Relaxed structures: P2/c MgWO4(010) on Fm-3m Li2S(111)

3 cells of MgWO4(010) on 5 of Li2S(111), with [10-1] along [1-21]; the film is strained by +3.7% and −2.4% in the plane and −0.3% along its normal. The learned potential PET-MAD placed the film on the substrate, for up to three pairs of terminations. DFT then relaxed up to 6 Å on each side of the interface, with the rest of the substrate held and the rest of the film rigid, and the same atoms of each slab alone.

The interface (60 Li, 24 Mg, 96 O, 30 S and 24 W atoms), relaxed in r2SCAN+rVV10:
234
Lattice="0 6.9318 0 -10.0052 -3.4659 0 0 0 56" pbc="T T F"
Li -10.002 -3.464 7.499
Li -8.001 0.002 7.499
Li -3.998 0.002 7.499
Li -6 3.468 7.499
Li -1.997 3.468 7.499
S -8.001 -2.309 8.159
S -10.002 1.157 8.159
S -6 1.157 8.159
S -1.998 1.157 8.159
S -3.998 4.623 8.159
Li -10.001 -1.153 9.004
Li -5.999 -1.153 9.004
Li -8 2.313 9.004
Li -3.998 2.313 9.004
Li -1.997 5.779 9.004
Li -8.003 -2.311 10.615
Li -6.002 1.155 10.615
Li -2 1.155 10.615
Li -4.001 4.621 10.615
Li 0.001 4.621 10.615
S -10.004 -1.155 11.443
S -6.002 -1.155 11.443
S -8.003 2.311 11.443
S -4.001 2.311 11.443
S -2 5.777 11.443
Li -8.004 0 12.243
Li -4.002 0 12.243
Li 0 0 12.243
Li -6.003 3.466 12.243
Li -2.001 3.466 12.243
Li -6.003 -1.155 13.877
Li -8.004 2.311 13.877
Li -4.002 2.311 13.877
Li 0 2.311 13.877
Li -2.001 5.777 13.877
S -8.004 0 14.694
S -4.002 0 14.694
S 0 0 14.694
S -6.003 3.466 14.694
S -2.001 3.466 14.694
Li -8.004 -2.311 15.511
Li -6.003 1.155 15.511
Li -2.001 1.155 15.511
Li -4.002 4.621 15.511
Li 0 4.621 15.511
Li -8.004 0 17.145
Li -4.002 0 17.145
Li 0 0 17.145
Li -6.003 3.466 17.145
Li -2.001 3.466 17.145
S -8.004 -2.311 17.962
S -6.003 1.155 17.962
S -2.001 1.155 17.962
S -4.002 4.621 17.962
S 0 4.621 17.962
Li -6.003 -1.155 18.779
Li -8.004 2.311 18.779
Li -4.002 2.311 18.779
Li 0 2.311 18.779
Li -2.001 5.777 18.779
Li -8.004 -2.311 20.412
Li -6.003 1.155 20.412
Li -2.001 1.155 20.412
Li -4.002 4.621 20.412
Li 0 4.621 20.412
S -10.001 -1.157 21.197
S -7.986 2.31 21.245
S -4.029 2.321 21.249
S -2.015 5.784 21.21
S -5.989 -1.152 21.269
Li -2.017 3.467 22.016
Li 0 6.9 22.005
Li -7.991 -0.006 22.062
Li -3.996 0.036 22.088
Li -6.011 3.496 22.101
Li -0.008 2.245 23.577
Li -7.944 2.325 23.713
Li -4.005 2.356 23.726
Li -2.063 5.806 23.65
Li -6.003 -1.131 23.751
S -2.022 3.47 24.412
S -0.021 6.869 24.415
S -8.005 -0.032 24.515
S -3.918 0.093 24.614
S -6.067 3.543 24.727
Li -0.021 4.578 24.789
Li -1.814 1.226 25.247
Li -8.223 -2.328 25.278
Li -5.957 1.175 25.371
Li -4.011 4.719 25.367
O -8.607 -2.321 27.287
O -5.36 1.137 27.293
O -1.434 1.484 27.276
O -4.653 5.027 27.299
O -8.129 1.606 27.36
O -1.881 4.61 27.371
Mg -6.608 -2.148 27.743
Mg -3.417 1.267 27.791
Mg -10.003 1.349 27.953
W -0.018 1.332 28.352
W -6.735 1.353 28.408
W -3.288 4.775 28.422
O -6.991 -0.49 28.857
O -9.738 -0.346 28.877
O -3.043 -0.321 28.916
O -3.621 2.958 28.862
O -6.387 3.163 28.889
O -0.29 6.478 28.904
O -8.663 -2.225 30.058
O -5.337 1.251 30.063
O -8.047 1.395 30.078
O -1.354 1.42 30.066
O -1.966 4.727 30.093
O -4.674 4.861 30.072
W -8.33 -0.439 30.526
W -1.677 -0.374 30.544
W -5.008 3.056 30.528
Mg -4.998 -0.404 31.27
Mg -8.344 3.054 31.283
Mg -1.665 3.068 31.288
O -6.963 -0.775 31.623
O -9.694 -0.062 31.624
O -3.04 -0.034 31.648
O -3.636 2.7 31.619
O -6.371 3.414 31.629
O -0.307 6.181 31.637
O -8.65 -2.492 32.969
O -5.315 0.974 32.969
O -8.025 1.682 32.966
O -1.355 1.682 32.966
O -1.98 4.44 32.969
O -4.69 5.148 32.966
Mg -6.669 -2.14 33.298
Mg -3.334 1.326 33.298
Mg 0.001 4.792 33.298
W -6.671 1.327 34.083
W -0.001 1.327 34.083
W -3.336 4.793 34.083
O -7.007 -0.497 34.515
O -9.672 -0.316 34.52
O -3.002 -0.316 34.52
O -3.672 2.969 34.515
O -6.337 3.15 34.52
O -0.337 6.435 34.515
O -8.675 -2.23 35.729
O -5.34 1.236 35.729
O -8.002 1.417 35.725
O -1.332 1.417 35.725
O -2.005 4.702 35.729
O -4.667 4.883 35.725
W -8.338 -0.407 36.161
W -1.668 -0.407 36.161
W -5.003 3.059 36.161
Mg -5.002 -0.406 36.948
Mg -8.337 3.06 36.948
Mg -1.667 3.06 36.948
O -6.982 -0.759 37.276
O -9.693 -0.051 37.277
O -3.022 -0.051 37.277
O -3.647 2.707 37.276
O -6.357 3.415 37.277
O -0.312 6.173 37.276
O -8.65 -2.492 38.603
O -5.315 0.974 38.603
O -8.025 1.682 38.601
O -1.355 1.682 38.601
O -1.98 4.44 38.603
O -4.69 5.148 38.601
Mg -6.669 -2.14 38.932
Mg -3.334 1.326 38.932
Mg 0.001 4.792 38.932
W -6.671 1.327 39.718
W -0.001 1.327 39.718
W -3.336 4.793 39.718
O -7.007 -0.497 40.15
O -3.672 2.969 40.15
O -0.337 6.435 40.15
O -9.672 -0.316 40.155
O -3.002 -0.316 40.155
O -6.337 3.15 40.155
O -8.675 -2.23 41.363
O -5.34 1.236 41.363
O -8.002 1.417 41.359
O -1.332 1.417 41.359
O -2.005 4.702 41.363
O -4.667 4.883 41.359
W -8.338 -0.407 41.796
W -1.668 -0.407 41.796
W -5.003 3.059 41.796
Mg -5.002 -0.406 42.583
Mg -8.337 3.06 42.583
Mg -1.667 3.06 42.583
O -6.982 -0.759 42.911
O -9.693 -0.051 42.912
O -3.022 -0.051 42.912
O -3.647 2.707 42.911
O -6.357 3.415 42.912
O -0.312 6.173 42.911
O -8.635 -2.49 44.233
O -5.3 0.976 44.233
O -8.039 1.68 44.231
O -1.369 1.68 44.231
O -1.965 4.441 44.233
O -4.704 5.146 44.231
Mg -6.669 -2.139 44.592
Mg -3.334 1.327 44.592
Mg 0.001 4.793 44.592
W -6.67 1.327 45.324
W 0 1.327 45.324
W -3.335 4.793 45.324
O -6.966 -0.475 45.806
O -9.715 -0.333 45.809
O -3.045 -0.333 45.809
O -3.631 2.99 45.806
O -6.38 3.133 45.809
O -0.296 6.456 45.806
O -8.625 -2.197 46.978
O -5.29 1.268 46.978
O -8.059 1.39 46.974
O -1.389 1.39 46.974
O -1.955 4.734 46.978
O -4.724 4.856 46.974
W -8.344 -0.403 47.511
W -1.673 -0.403 47.511
W -5.008 3.063 47.511
Mg -5.008 -0.405 47.919
Mg -8.344 3.061 47.919
Mg -1.673 3.061 47.919
O -6.922 -0.588 48.558
O -9.764 -0.217 48.56
O -3.094 -0.217 48.56
O -3.587 2.878 48.558
O -6.429 3.249 48.56
O -0.252 6.344 48.558

The strained slab of P2/c MgWO4(010) alone (24 Mg, 96 O and 24 W atoms), relaxed in r2SCAN+rVV10:
144
Lattice="0 6.9318 0 -10.0052 -3.4659 0 0 0 34.56" pbc="T T F"
O -8.591 -2.306 6.652
O -5.256 1.16 6.652
O -8.084 1.547 6.652
O -1.414 1.546 6.652
O -1.921 4.626 6.652
O -4.749 5.012 6.652
Mg -6.67 -2.113 7.274
Mg -3.335 1.353 7.274
Mg 0 4.819 7.274
W -6.67 1.353 7.707
W 0 1.353 7.707
W -3.335 4.819 7.707
O -6.955 -0.446 8.235
O -9.72 -0.314 8.236
O -3.05 -0.314 8.235
O -3.62 3.02 8.235
O -6.385 3.152 8.236
O -0.285 6.486 8.235
O -8.641 -2.187 9.406
O -5.306 1.279 9.406
O -8.034 1.426 9.405
O -1.364 1.426 9.405
O -1.97 4.745 9.406
O -4.699 4.892 9.405
W -8.337 -0.381 9.882
W -1.667 -0.381 9.882
W -5.002 3.085 9.882
Mg -5.002 -0.38 10.62
Mg -8.337 3.086 10.62
Mg -1.667 3.086 10.62
O -6.968 -0.735 10.976
O -9.704 -0.026 10.977
O -3.034 -0.026 10.977
O -3.634 2.731 10.976
O -6.369 3.44 10.977
O -0.298 6.197 10.976
O -8.649 -2.468 12.309
O -5.314 0.998 12.309
O -8.024 1.707 12.307
O -1.353 1.707 12.307
O -1.978 4.464 12.309
O -4.689 5.173 12.307
Mg -6.668 -2.115 12.638
Mg -10.003 1.35 12.638
Mg -3.333 1.35 12.638
W -6.67 1.351 13.424
W 0 1.351 13.424
W -3.335 4.817 13.424
O -7.006 -0.473 13.856
O -9.671 -0.291 13.861
O -3.001 -0.291 13.861
O -3.671 2.993 13.856
O -6.336 3.175 13.861
O -0.336 6.459 13.856
O -8.674 -2.205 15.069
O -5.339 1.261 15.069
O -8.001 1.442 15.065
O -1.331 1.442 15.065
O -2.004 4.727 15.069
O -4.666 4.908 15.065
W -8.337 -0.383 15.502
W -1.667 -0.383 15.502
W -5.002 3.083 15.502
Mg -5.001 -0.382 16.288
Mg -8.336 3.084 16.288
Mg -1.666 3.084 16.288
O -6.981 -0.734 16.616
O -9.691 -0.027 16.618
O -3.021 -0.027 16.618
O -3.646 2.732 16.616
O -6.356 3.439 16.618
O -0.311 6.197 16.616
O -8.649 -2.468 17.944
O -5.314 0.998 17.944
O -8.024 1.707 17.941
O -1.353 1.707 17.941
O -1.978 4.464 17.944
O -4.689 5.173 17.941
Mg -6.668 -2.115 18.273
Mg -10.003 1.35 18.273
Mg -3.333 1.35 18.273
W -6.67 1.351 19.058
W 0 1.351 19.058
W -3.335 4.817 19.058
O -7.006 -0.473 19.49
O -9.671 -0.291 19.495
O -3.001 -0.291 19.495
O -3.671 2.993 19.49
O -6.336 3.175 19.495
O -0.336 6.459 19.49
O -8.674 -2.205 20.704
O -5.339 1.261 20.704
O -8.001 1.442 20.7
O -1.331 1.442 20.7
O -2.004 4.727 20.704
O -4.666 4.908 20.7
W -8.337 -0.383 21.137
W -1.667 -0.383 21.137
W -5.002 3.083 21.137
Mg -5.001 -0.382 21.923
Mg -8.336 3.084 21.923
Mg -1.666 3.084 21.923
O -6.981 -0.734 22.251
O -9.691 -0.027 22.252
O -3.021 -0.027 22.252
O -3.646 2.732 22.251
O -6.356 3.439 22.252
O -0.311 6.197 22.251
O -8.634 -2.466 23.573
O -5.299 1 23.573
O -8.038 1.705 23.571
O -1.368 1.705 23.571
O -1.964 4.466 23.573
O -4.703 5.171 23.571
Mg -6.668 -2.115 23.933
Mg -10.003 1.351 23.933
Mg -3.333 1.351 23.933
W -10.004 -2.114 24.665
W -6.669 1.352 24.665
W -3.334 4.818 24.665
O -6.965 -0.451 25.146
O -9.714 -0.309 25.149
O -3.044 -0.309 25.149
O -3.63 3.015 25.146
O -6.379 3.157 25.149
O -0.294 6.481 25.146
O -8.623 -2.173 26.318
O -5.288 1.293 26.318
O -8.058 1.414 26.314
O -1.388 1.414 26.314
O -1.953 4.759 26.318
O -4.723 4.88 26.314
W -8.342 -0.379 26.852
W -1.672 -0.379 26.852
W -5.007 3.087 26.852
Mg -5.007 -0.381 27.259
Mg -8.342 3.085 27.259
Mg -1.672 3.085 27.259
O -6.921 -0.563 27.899
O -9.763 -0.193 27.901
O -3.093 -0.193 27.901
O -3.586 2.903 27.899
O -6.428 3.273 27.901
O -0.251 6.369 27.899
